Relaxed structures from a DFT study of S on Se's site at the intrinsic stacking fault on (111) in ZnSe (F-43m)

They can include metastable forms and reference structures, such as a clean host or a free molecule. Learned potentials proposed many of the starting structures, and made any amorphous part.

A guest at one site (SSe95Zn96), relaxed in r2SCAN:
192
Lattice="12.0207 -6.9402 0 0 13.8803 0 0 0 26.1967" pbc="T T T"
Se 6.014 -3.472 2.444
Se 10.018 -3.47 2.444
Se 0 0 2.444
Se 4.007 -0.001 2.444
Se 8.014 0 2.44
Se 2.003 3.47 2.444
Se 6.007 3.468 2.444
Se 10.017 3.47 2.444
Se 0 6.944 2.444
Se 4.007 6.94 2.44
Se 8.015 6.939 2.444
Se 2.004 10.411 2.444
Zn 8.018 -4.629 3.267
Zn 2.003 -1.157 3.264
Zn 6.012 -1.158 3.259
Zn 10.018 -1.156 3.259
Zn 0 2.313 3.264
Zn 4.004 2.311 3.267
Zn 8.013 2.313 3.259
Zn 2.004 5.784 3.259
Zn 6.01 5.782 3.259
Zn 10.018 5.784 3.264
Zn 0 9.257 3.267
Zn 4.009 9.253 3.259
Se 8.022 -4.631 5.724
Se 2.004 -1.157 5.719
Se 6.013 -1.159 5.714
Se 10.018 -1.155 5.714
Se 0 2.313 5.719
Se 4 2.309 5.723
Se 8.012 2.312 5.714
Se 2.004 5.786 5.714
Se 6.009 5.782 5.714
Se 10.018 5.783 5.719
Se 0 9.262 5.723
Se 4.01 9.252 5.714
Zn 10.026 -5.789 6.55
Zn 4.009 -2.315 6.531
Zn 8.017 -2.314 6.533
Zn 6.009 1.155 6.533
Zn 10.017 1.159 6.533
Zn 0 4.629 6.531
Zn 4.005 4.626 6.533
Zn 8.012 4.625 6.531
Zn 2.004 8.099 6.533
Zn 6.013 8.095 6.533
Zn 0.001 11.576 6.55
Zn 1.996 1.152 6.55
Se 10.032 -5.792 9.008
Se 4.01 -2.315 8.984
Se 8.018 -2.314 8.987
Se 1.989 1.148 9.009
Se 6.009 1.154 8.987
Se 10.016 1.159 8.987
Se 0.001 4.629 8.984
Se 4.004 4.626 8.987
Se 8.012 4.625 8.984
Se 2.005 8.1 8.987
Se 6.013 8.094 8.987
Se 0.001 11.583 9.008
Zn 6.014 -3.472 9.805
Zn 10.021 -3.471 9.81
Zn 4.006 -0.002 9.809
Zn 8.014 -0.001 9.811
Zn 2.001 3.469 9.809
Zn 6.008 3.468 9.806
Zn 10.017 3.473 9.809
Zn 0.001 6.943 9.805
Zn 4.008 6.94 9.811
Zn 8.016 6.937 9.81
Zn 2.004 10.413 9.809
Zn 0 0 9.903
Se 6.015 -3.473 12.264
Se 10.031 -3.492 12.268
S 0.001 -0.001 12.269
Se 3.982 -0.001 12.267
Se 8.014 0 12.27
Se 1.991 3.448 12.267
Se 6.007 3.467 12.264
Se 10.03 3.492 12.267
Se 0.001 6.944 12.264
Se 4.007 6.94 12.27
Se 8.039 6.939 12.267
Se 1.992 10.432 12.267
Zn 10.091 -5.827 13.06
Zn 4.01 -2.315 13.086
Zn 8.025 -2.324 13.088
Zn 1.93 1.114 13.06
Zn 5.997 1.152 13.088
Zn 10.021 1.17 13.088
Zn 0.001 4.629 13.086
Zn 3.997 4.617 13.088
Zn 8.012 4.625 13.086
Zn 2 8.111 13.088
Zn 6.025 8.092 13.088
Zn 0 11.652 13.06
Se 10.03 -5.791 15.527
Se 4.01 -2.315 15.545
Se 8.018 -2.316 15.546
Se 1.991 1.149 15.527
Se 6.007 1.155 15.546
Se 10.018 1.16 15.546
Se 0 4.63 15.545
Se 4.004 4.624 15.546
Se 8.011 4.625 15.545
Se 2.004 8.1 15.546
Se 6.014 8.095 15.546
Se 0 11.581 15.527
Zn 6.013 -3.472 16.366
Zn 10.022 -3.478 16.357
Zn 0 0 16.38
Zn 3.999 0 16.357
Zn 8.014 0 16.364
Zn 2 3.462 16.357
Zn 6.008 3.468 16.366
Zn 10.023 3.477 16.357
Zn 0 6.943 16.366
Zn 4.007 6.94 16.364
Zn 8.023 6.94 16.357
Zn 1.999 10.417 16.357
Se 6.011 -3.47 18.819
Se 10.018 -3.473 18.813
Se 0 0 18.828
Se 4.004 0.001 18.813
Se 8.014 0 18.818
Se 2.003 3.467 18.813
Se 6.011 3.47 18.819
Se 10.02 3.472 18.813
Se 0 6.94 18.819
Se 4.007 6.94 18.818
Se 8.017 6.941 18.813
Se 2.002 10.412 18.813
Zn 8.015 -4.628 19.636
Zn 2.005 -1.158 19.639
Zn 6.008 -1.155 19.634
Zn 10.017 -1.16 19.634
Zn 0 2.315 19.639
Zn 4.007 2.313 19.636
Zn 8.017 2.314 19.634
Zn 2.004 5.78 19.634
Zn 6.013 5.785 19.634
Zn 10.016 5.782 19.639
Zn 0 9.254 19.636
Zn 4.005 9.254 19.634
Se 8.015 -4.627 22.091
Se 2.005 -1.157 22.094
Se 6.01 -1.157 22.09
Se 10.018 -1.158 22.09
Se 0 2.314 22.094
Se 4.007 2.313 22.091
Se 8.015 2.314 22.09
Se 2.004 5.782 22.09
Se 6.011 5.783 22.09
Se 10.017 5.783 22.094
Se 0 9.254 22.091
Se 4.007 9.254 22.09
Zn 10.018 -5.784 22.911
Zn 4.008 -2.314 22.912
Zn 8.014 -2.314 22.909
Zn 2.004 1.156 22.911
Zn 6.011 1.157 22.909
Zn 10.018 1.156 22.909
Zn 0 4.628 22.912
Zn 4.008 4.627 22.909
Zn 8.013 4.626 22.912
Zn 2.004 8.096 22.909
Zn 6.01 8.097 22.909
Zn 0 11.566 22.911
Se 10.018 -5.784 25.366
Se 4.008 -2.314 25.367
Se 8.015 -2.314 25.364
Se 2.004 1.156 25.366
Se 6.01 1.156 25.364
Se 10.018 1.157 25.364
Se 0 4.628 25.367
Se 4.007 4.626 25.364
Se 8.013 4.626 25.367
Se 2.004 8.097 25.364
Se 6.011 8.096 25.364
Se 0 11.567 25.366
Zn 6.012 -3.471 26.185
Zn 10.018 -3.47 26.185
Zn 0 0 26.186
Zn 4.007 0 26.185
Zn 8.014 0 26.182
Zn 2.004 3.47 26.185
Zn 6.009 3.469 26.185
Zn 10.018 3.47 26.185
Zn 0 6.942 26.185
Zn 4.007 6.94 26.182
Zn 8.014 6.94 26.185
Zn 2.004 10.41 26.185

A guest at one site (SSe95Zn96), relaxed in r2SCAN:
192
Lattice="12.0207 -6.9402 0 0 13.8803 0 0 0 26.1967" pbc="T T T"
Se 6.011 -3.47 2.441
Se 10.017 -3.47 2.439
Se 0 0 2.44
Se 4.007 0 2.44
Se 8.014 0 2.441
Se 2.004 3.47 2.44
Se 6.011 3.47 2.439
Se 10.017 3.47 2.441
Se 0.001 6.941 2.441
Se 4.007 6.941 2.441
Se 8.014 6.94 2.441
Se 2.004 10.41 2.439
Zn 8.015 -4.627 3.26
Zn 2.004 -1.157 3.259
Zn 6.011 -1.157 3.259
Zn 10.018 -1.157 3.26
Zn 0 2.314 3.259
Zn 4.008 2.314 3.259
Zn 8.013 2.313 3.26
Zn 2.004 5.783 3.259
Zn 6.01 5.783 3.26
Zn 10.018 5.784 3.259
Zn 0 9.254 3.26
Zn 4.007 9.254 3.26
Se 8.016 -4.628 5.715
Se 2.004 -1.157 5.714
Se 6.011 -1.157 5.714
Se 10.019 -1.158 5.715
Se 0 2.313 5.714
Se 4.007 2.313 5.714
Se 8.012 2.312 5.715
Se 2.004 5.784 5.714
Se 6.009 5.783 5.715
Se 10.017 5.783 5.714
Se 0 9.256 5.715
Se 4.007 9.256 5.715
Zn 10.019 -5.785 6.536
Zn 4.007 -2.311 6.536
Zn 8.015 -2.314 6.532
Zn 2.004 1.157 6.532
Zn 6.009 1.155 6.536
Zn 10.018 1.157 6.532
Zn 0.002 4.626 6.536
Zn 4.005 4.626 6.536
Zn 8.014 4.627 6.532
Zn 2.004 8.097 6.532
Zn 6.011 8.097 6.532
Zn 0 11.569 6.536
Se 10.022 -5.786 8.991
Se 4.007 -2.308 8.991
Se 8.014 -2.313 8.986
Se 2.004 1.157 8.987
Se 6.006 1.154 8.991
Se 10.018 1.157 8.986
Se 0.004 4.624 8.991
Se 4.003 4.624 8.991
Se 8.014 4.627 8.986
Se 2.004 8.096 8.986
Se 6.011 8.097 8.986
Se 0.001 11.572 8.991
Zn 6.01 -3.47 9.809
Zn 10.017 -3.47 9.808
Zn 0.008 0.004 9.826
Zn 4 0.004 9.826
Zn 8.013 0.001 9.809
Zn 2.004 3.462 9.826
Zn 6.011 3.47 9.808
Zn 10.019 3.47 9.809
Zn 0 6.939 9.809
Zn 4.007 6.939 9.809
Zn 8.015 6.941 9.809
Zn 2.004 10.41 9.808
Se 6.008 -3.469 12.269
Se 10.015 -3.469 12.267
Se 0.014 0.008 12.29
Se 3.993 0.008 12.29
Se 8.012 0.002 12.269
Se 2.004 3.454 12.29
Se 6.013 3.471 12.267
Se 10.02 3.471 12.269
Se -0.001 6.937 12.269
Se 4.008 6.937 12.269
Se 8.016 6.942 12.269
Se 2.004 10.408 12.267
Zn 10.019 -5.781 13.094
Zn 4.004 -2.313 13.094
Zn 8.012 -2.312 13.092
Zn 6.009 1.159 13.094
Zn 10.017 1.157 13.094
Zn -0.001 4.624 13.094
Zn 4.008 4.624 13.094
Zn 8.016 4.628 13.092
Zn 2.004 8.094 13.092
Zn 6.01 8.097 13.094
Zn 0.003 11.567 13.094
Zn 2.004 1.157 13.183
Se 8.01 -2.311 15.55
S 2.004 1.157 15.549
Se 8.018 4.629 15.55
Se 2.004 8.092 15.55
Se 10.042 -5.783 15.551
Se 3.994 -2.292 15.551
Se 5.985 1.158 15.551
Se 10.017 1.157 15.553
Se 0.012 4.605 15.551
Se 3.995 4.605 15.551
Se 6.011 8.097 15.553
Se 0.013 11.588 15.551
Zn 0.074 0.043 16.336
Zn 3.933 0.043 16.336
Zn 2.004 3.384 16.336
Zn 5.999 -3.461 16.366
Zn 10.015 -3.469 16.367
Zn 8 0.005 16.366
Zn 6.013 3.472 16.367
Zn 10.029 3.479 16.366
Zn 0.002 6.926 16.366
Zn 4.005 6.926 16.366
Zn 8.028 6.945 16.366
Zn 2.004 10.407 16.367
Se 6.006 -3.469 18.819
Se 10.017 -3.47 18.821
Se 0.013 0.007 18.797
Se 3.995 0.007 18.797
Se 8.011 0.003 18.819
Se 2.004 3.456 18.797
Se 6.011 3.47 18.821
Se 10.021 3.471 18.819
Se -0.001 6.936 18.819
Se 4.008 6.936 18.819
Se 8.017 6.943 18.819
Se 2.004 10.41 18.821
Zn 8.012 -4.624 19.637
Zn 2.004 -1.154 19.636
Zn 6 -1.15 19.622
Zn 10.014 -1.157 19.637
Zn 0.002 2.312 19.636
Zn 4.005 2.312 19.636
Zn 8.016 2.317 19.637
Zn 2.004 5.771 19.622
Zn 6.014 5.783 19.637
Zn 10.028 5.79 19.622
Zn 0.002 9.251 19.637
Zn 4.005 9.251 19.637
Se 8.013 -4.626 22.091
Se 2.004 -1.156 22.089
Se 6.006 -1.154 22.081
Se 10.016 -1.156 22.091
Se 0.001 2.313 22.089
Se 4.007 2.313 22.089
Se 8.015 2.315 22.091
Se 2.004 5.778 22.081
Se 6.012 5.784 22.091
Se 10.022 5.786 22.081
Se 0.001 9.252 22.091
Se 4.007 9.252 22.091
Zn 10.017 -5.783 22.907
Zn 4.007 -2.314 22.907
Zn 8.009 -2.31 22.905
Zn 2.004 1.157 22.909
Zn 6.011 1.157 22.907
Zn 10.017 1.157 22.91
Zn 0 4.627 22.907
Zn 4.007 4.627 22.907
Zn 8.019 4.63 22.905
Zn 2.004 8.091 22.905
Zn 6.011 8.097 22.91
Zn 0 11.567 22.907
Se 10.017 -5.783 25.362
Se 4.007 -2.313 25.362
Se 8.012 -2.312 25.361
Se 2.004 1.157 25.363
Se 6.011 1.157 25.362
Se 10.018 1.157 25.365
Se 0 4.627 25.362
Se 4.007 4.627 25.362
Se 8.016 4.628 25.361
Se 2.004 8.095 25.361
Se 6.011 8.097 25.365
Se 0 11.567 25.362
Zn 6.01 -3.47 26.183
Zn 10.016 -3.469 26.18
Zn 0 0 26.182
Zn 4.007 0 26.182
Zn 8.014 0 26.183
Zn 2.004 3.47 26.182
Zn 6.012 3.471 26.18
Zn 10.018 3.47 26.183
Zn 0 6.94 26.183
Zn 4.007 6.94 26.183
Zn 8.014 6.94 26.183
Zn 2.004 10.409 26.18

A guest at one site (SSe95Zn96), relaxed in r2SCAN:
192
Lattice="12.0207 -6.9402 0 0 13.8803 0 0 0 26.1967" pbc="T T T"
Se 6.013 -3.47 2.442
Se 0 0 2.447
Se 4.007 0 2.447
Se 8.016 -0.001 2.442
Se 2.004 3.47 2.447
Se 10.016 3.47 2.442
Se 0.001 6.942 2.442
Se 4.007 6.942 2.442
Se 8.012 6.939 2.442
Se 10.025 -3.474 2.452
Se 6.003 3.466 2.452
Se 2.004 10.419 2.452
Zn 8.016 -4.628 3.261
Zn 6.012 -1.157 3.261
Zn 10.02 -1.157 3.261
Zn 2.004 -1.147 3.278
Zn 0.009 2.309 3.278
Zn 3.999 2.309 3.278
Zn 8.012 2.312 3.261
Zn 2.004 5.785 3.261
Zn 6.009 5.783 3.261
Zn 10.016 5.783 3.261
Zn 0 9.256 3.261
Zn 4.008 9.256 3.261
Se 8.015 -4.628 5.716
Se 6.01 -1.156 5.714
Se 10.019 -1.157 5.716
Se 2.004 -1.139 5.736
Se 0.015 2.305 5.736
Se 3.992 2.305 5.736
Se 8.013 2.312 5.716
Se 2.004 5.783 5.714
Se 6.009 5.783 5.716
Se 10.018 5.784 5.714
Se 0 9.255 5.716
Se 4.008 9.255 5.716
Zn 10.02 -5.782 6.533
Zn 4.005 -2.312 6.533
Zn 8.014 -2.313 6.529
Zn 6.009 1.158 6.533
Zn 10.018 1.157 6.535
Zn 0 4.624 6.533
Zn 4.007 4.624 6.533
Zn 8.014 4.627 6.529
Zn 2.004 8.097 6.529
Zn 6.011 8.097 6.535
Zn 0.003 11.568 6.533
Zn 2.004 1.157 6.627
Se 10.042 -5.785 8.985
Se 3.996 -2.291 8.985
Se 8.011 -2.312 8.982
S 2.004 1.157 8.988
Se 5.985 1.155 8.985
Se 10.018 1.157 8.988
Se 0.014 4.606 8.985
Se 3.993 4.606 8.985
Se 8.017 4.628 8.982
Se 2.004 8.094 8.982
Se 6.011 8.097 8.988
Se 0.011 11.59 8.985
Zn 6.001 -3.46 9.804
Zn 10.017 -3.469 9.8
Zn 0.074 0.043 9.778
Zn 3.933 0.043 9.778
Zn 8.001 0.004 9.804
Zn 2.004 3.385 9.778
Zn 6.011 3.471 9.8
Zn 10.027 3.48 9.804
Zn 0.004 6.927 9.804
Zn 4.004 6.927 9.804
Zn 8.027 6.944 9.804
Zn 2.004 10.409 9.8
Se 0.013 0.007 12.244
Se 3.994 0.007 12.244
Se 2.004 3.456 12.244
Se 6.007 -3.468 12.263
Se 10.015 -3.469 12.26
Se 8.011 0.002 12.263
Se 6.013 3.471 12.26
Se 10.02 3.472 12.263
Se 0 6.937 12.263
Se 4.007 6.937 12.263
Se 8.017 6.942 12.263
Se 2.004 10.408 12.26
Zn 10.026 -5.784 13.079
Zn 4.003 -2.306 13.079
Zn 8.012 -2.312 13.088
Zn 2.003 1.157 13.103
Zn 6.002 1.156 13.079
Zn 10.017 1.157 13.086
Zn 0.005 4.62 13.079
Zn 4.002 4.62 13.079
Zn 8.016 4.628 13.088
Zn 2.004 8.095 13.088
Zn 6.01 8.097 13.086
Zn 0.004 11.574 13.079
Se 10.02 -5.785 15.54
Se 4.007 -2.31 15.54
Se 8.015 -2.314 15.546
Se 6.008 1.155 15.54
Se 10.017 1.157 15.546
Se 0.003 4.625 15.54
Se 4.005 4.625 15.54
Se 8.013 4.626 15.546
Se 2.004 8.098 15.546
Se 6.011 8.097 15.546
Se 0 11.57 15.54
Se 2.004 1.157 15.556
Zn 6.009 -3.469 16.364
Zn 10.02 -3.471 16.363
Zn 4.009 -0.001 16.37
Zn 8.012 0.001 16.364
Zn 2.004 3.472 16.37
Zn 6.008 3.469 16.362
Zn 10.019 3.471 16.364
Zn 0.001 6.939 16.364
Zn 4.007 6.939 16.364
Zn 8.016 6.941 16.364
Zn 12.019 6.939 16.37
Zn 2.004 10.413 16.362
Se 6.01 -3.47 18.819
Se 10.018 -3.47 18.817
Se -0.001 0 18.823
Se 4.008 0 18.823
Se 8.013 0 18.819
Se 2.004 3.471 18.823
Se 6.01 3.47 18.817
Se 10.018 3.471 18.819
Se 0 6.94 18.819
Se 4.007 6.94 18.819
Se 8.014 6.94 18.819
Se 2.004 10.411 18.817
Zn 8.014 -4.626 19.637
Zn 2.004 -1.157 19.64
Zn 6.012 -1.157 19.641
Zn 10.017 -1.157 19.637
Zn 0 2.314 19.64
Zn 4.008 2.314 19.64
Zn 8.014 2.314 19.637
Zn 2.004 5.785 19.641
Zn 6.011 5.783 19.637
Zn 10.016 5.783 19.641
Zn 0.001 9.254 19.637
Zn 4.007 9.254 19.637
Se 8.015 -4.627 22.092
Se 2.004 -1.157 22.095
Se 6.012 -1.157 22.096
Se 10.018 -1.157 22.092
Se 0 2.314 22.095
Se 4.007 2.314 22.095
Se 8.013 2.313 22.092
Se 2.004 5.785 22.096
Se 6.01 5.783 22.092
Se 10.016 5.783 22.096
Se 0 9.254 22.092
Se 4.007 9.254 22.092
Zn 10.017 -5.783 22.914
Zn 4.007 -2.313 22.914
Zn 8.016 -2.314 22.914
Zn 2.004 1.157 22.913
Zn 6.011 1.157 22.914
Zn 10.017 1.157 22.91
Zn 0 4.627 22.914
Zn 4.007 4.627 22.914
Zn 8.012 4.626 22.914
Zn 2.004 8.099 22.914
Zn 6.011 8.097 22.91
Zn 0 11.567 22.914
Se 10.018 -5.784 25.369
Se 4.007 -2.313 25.369
Se 8.017 -2.315 25.369
Se 2.004 1.157 25.368
Se 6.01 1.156 25.369
Se 10.017 1.157 25.365
Se 0.001 4.627 25.369
Se 4.007 4.627 25.369
Se 8.011 4.625 25.369
Se 2.004 8.101 25.369
Se 6.011 8.097 25.365
Se 0 11.568 25.369
Zn 6.012 -3.47 26.185
Zn 10.021 -3.472 26.192
Zn 0.001 0.001 26.188
Zn 4.007 0.001 26.189
Zn 8.015 -0.001 26.185
Zn 2.004 3.47 26.188
Zn 6.007 3.468 26.192
Zn 10.016 3.47 26.185
Zn 0.001 6.942 26.185
Zn 4.007 6.942 26.185
Zn 8.013 6.939 26.185
Zn 2.004 10.414 26.192

A guest at one site (SSe95Zn96), relaxed in r2SCAN:
192
Lattice="12.0207 -6.9402 0 0 13.8803 0 0 0 26.1967" pbc="T T T"
Zn 0 0.001 0.08
Se 6.008 -3.468 2.441
Se 10.03 -3.49 2.442
S 0 0.001 2.441
Se 3.982 0 2.442
Se 8.014 0.001 2.445
Se 1.991 3.45 2.442
Se 6.013 3.473 2.441
Se 10.029 3.493 2.442
Se 0 6.938 2.441
Se 4.007 6.941 2.445
Se 8.039 6.94 2.442
Se 1.992 10.433 2.442
Zn 1.93 -1.113 3.226
Zn 0 2.229 3.226
Zn 10.091 5.827 3.226
Zn 8.013 -4.626 3.255
Zn 5.997 -1.152 3.256
Zn 10.02 -1.17 3.256
Zn 4.008 2.315 3.255
Zn 8.024 2.324 3.256
Zn 2 5.771 3.256
Zn 6.024 5.789 3.256
Zn 0 9.254 3.254
Zn 3.997 9.264 3.255
Se 8.014 -4.626 5.71
Se 6.007 -1.153 5.709
Se 10.017 -1.16 5.709
Se 1.991 -1.149 5.687
Se 0 2.299 5.688
Se 4.007 2.314 5.71
Se 8.018 2.315 5.709
Se 2.004 5.78 5.709
Se 6.014 5.787 5.709
Se 10.03 5.791 5.687
Se 0 9.254 5.71
Se 4.003 9.256 5.709
Zn 10.019 -5.784 6.526
Zn 3.996 -2.306 6.513
Zn 8.011 -2.313 6.527
Zn 2.002 1.156 6.526
Zn 6.012 1.16 6.527
Zn 10.02 1.155 6.527
Zn 0 4.615 6.513
Zn 4.01 4.627 6.527
Zn 8.025 4.634 6.513
Zn 2.002 8.095 6.527
Zn 6.009 8.101 6.527
Zn 0 11.57 6.526
Se 10.018 -5.783 8.979
Se 4.002 -2.31 8.971
Se 8.012 -2.313 8.981
Se 2.003 1.157 8.979
Se 6.012 1.158 8.981
Se 10.018 1.156 8.981
Se 0 4.622 8.971
Se 4.009 4.628 8.981
Se 8.019 4.63 8.971
Se 2.003 8.096 8.981
Se 6.01 8.099 8.981
Se 0 11.568 8.979
Zn 6.006 -3.467 9.8
Zn 10.017 -3.469 9.803
Zn 0 0.001 9.804
Zn 4.007 0.001 9.803
Zn 8.014 0.001 9.805
Zn 2.004 3.471 9.803
Zn 6.015 3.473 9.8
Zn 10.018 3.471 9.803
Zn 0 6.935 9.8
Zn 4.007 6.941 9.805
Zn 8.014 6.941 9.802
Zn 2.004 10.411 9.803
Se 6.009 -3.468 12.261
Se 10.017 -3.469 12.263
Se 0 0.001 12.264
Se 4.007 0.001 12.263
Se 8.014 0.001 12.264
Se 2.003 3.471 12.263
Se 6.012 3.472 12.261
Se 10.017 3.471 12.263
Se 0 6.939 12.261
Se 4.007 6.941 12.264
Se 8.014 6.941 12.263
Se 2.004 10.411 12.263
Zn 10.017 -5.783 13.09
Zn 4.007 -2.312 13.091
Zn 8.013 -2.313 13.089
Zn 2.004 1.158 13.09
Zn 6.01 1.158 13.089
Zn 10.018 1.157 13.089
Zn 0 4.627 13.091
Zn 4.008 4.627 13.089
Zn 8.014 4.628 13.091
Zn 2.003 8.097 13.089
Zn 6.011 8.099 13.089
Zn 0 11.567 13.09
Se 10.017 -5.782 15.549
Se 8.014 -2.313 15.548
Se 2.003 1.158 15.549
Se 6.01 1.158 15.548
Se 10.018 1.158 15.549
Se 4.007 4.627 15.548
Se 2.003 8.098 15.548
Se 6.011 8.098 15.549
Se 0 11.568 15.549
Se 4.007 -2.313 15.551
Se 0 4.628 15.551
Se 8.013 4.627 15.551
Zn 6.012 -3.47 16.371
Zn 10.017 -3.469 16.371
Zn 0 0.001 16.37
Zn 4.007 0.001 16.371
Zn 8.014 0.001 16.368
Zn 2.004 3.471 16.371
Zn 6.009 3.47 16.371
Zn 10.018 3.471 16.371
Zn 0 6.943 16.371
Zn 4.007 6.941 16.368
Zn 8.014 6.941 16.371
Zn 2.003 10.411 16.371
Se 6.013 -3.471 18.826
Se 10.018 -3.469 18.825
Se 0 0.001 18.825
Se 4.006 0.001 18.825
Se 8.014 0.001 18.822
Se 2.003 3.471 18.825
Se 6.007 3.47 18.826
Se 10.017 3.472 18.825
Se 0 6.945 18.826
Se 4.007 6.941 18.822
Se 8.014 6.941 18.825
Se 2.004 10.412 18.825
Zn 8.017 -4.627 19.649
Zn 2.003 -1.155 19.645
Zn 6.011 -1.156 19.642
Zn 10.017 -1.155 19.642
Zn 0 2.314 19.645
Zn 4.004 2.313 19.648
Zn 8.013 2.314 19.642
Zn 2.003 5.786 19.642
Zn 6.01 5.784 19.642
Zn 10.018 5.785 19.645
Zn 0 9.258 19.648
Zn 4.008 9.255 19.642
Se 8.021 -4.629 22.105
Se 2.003 -1.155 22.1
Se 6.011 -1.157 22.096
Se 10.017 -1.154 22.096
Se 0 2.315 22.1
Se 4 2.311 22.105
Se 8.012 2.314 22.096
Se 2.003 5.787 22.096
Se 6.009 5.784 22.096
Se 10.017 5.785 22.1
Se 0 9.263 22.105
Se 4.008 9.254 22.096
Zn 10.025 -5.787 22.93
Zn 4.008 -2.313 22.915
Zn 8.015 -2.313 22.915
Zn 1.995 1.153 22.93
Zn 6.009 1.157 22.915
Zn 10.017 1.16 22.915
Zn 0 4.629 22.915
Zn 4.005 4.627 22.915
Zn 8.013 4.628 22.915
Zn 2.004 8.1 22.915
Zn 6.012 8.097 22.915
Zn 0 11.578 22.93
Se 10.032 -5.791 25.389
Se 4.006 -2.312 25.368
Se 8.015 -2.312 25.369
Se 1.989 1.149 25.388
Se 6.009 1.157 25.369
Se 10.017 1.159 25.369
Se 0 4.627 25.368
Se 4.005 4.628 25.369
Se 8.014 4.628 25.368
Se 2.004 8.1 25.369
Se 6.011 8.097 25.369
Se 0 11.585 25.389
Zn 6.01 -3.468 26.183
Zn 10.017 -3.472 26.186
Zn 4.005 0.003 26.186
Zn 8.014 0.001 26.188
Zn 2.004 3.469 26.186
Zn 6.011 3.472 26.184
Zn 10.02 3.472 26.186
Zn 0 6.941 26.184
Zn 4.007 6.941 26.188
Zn 8.016 6.943 26.186
Zn 2.001 10.412 26.186
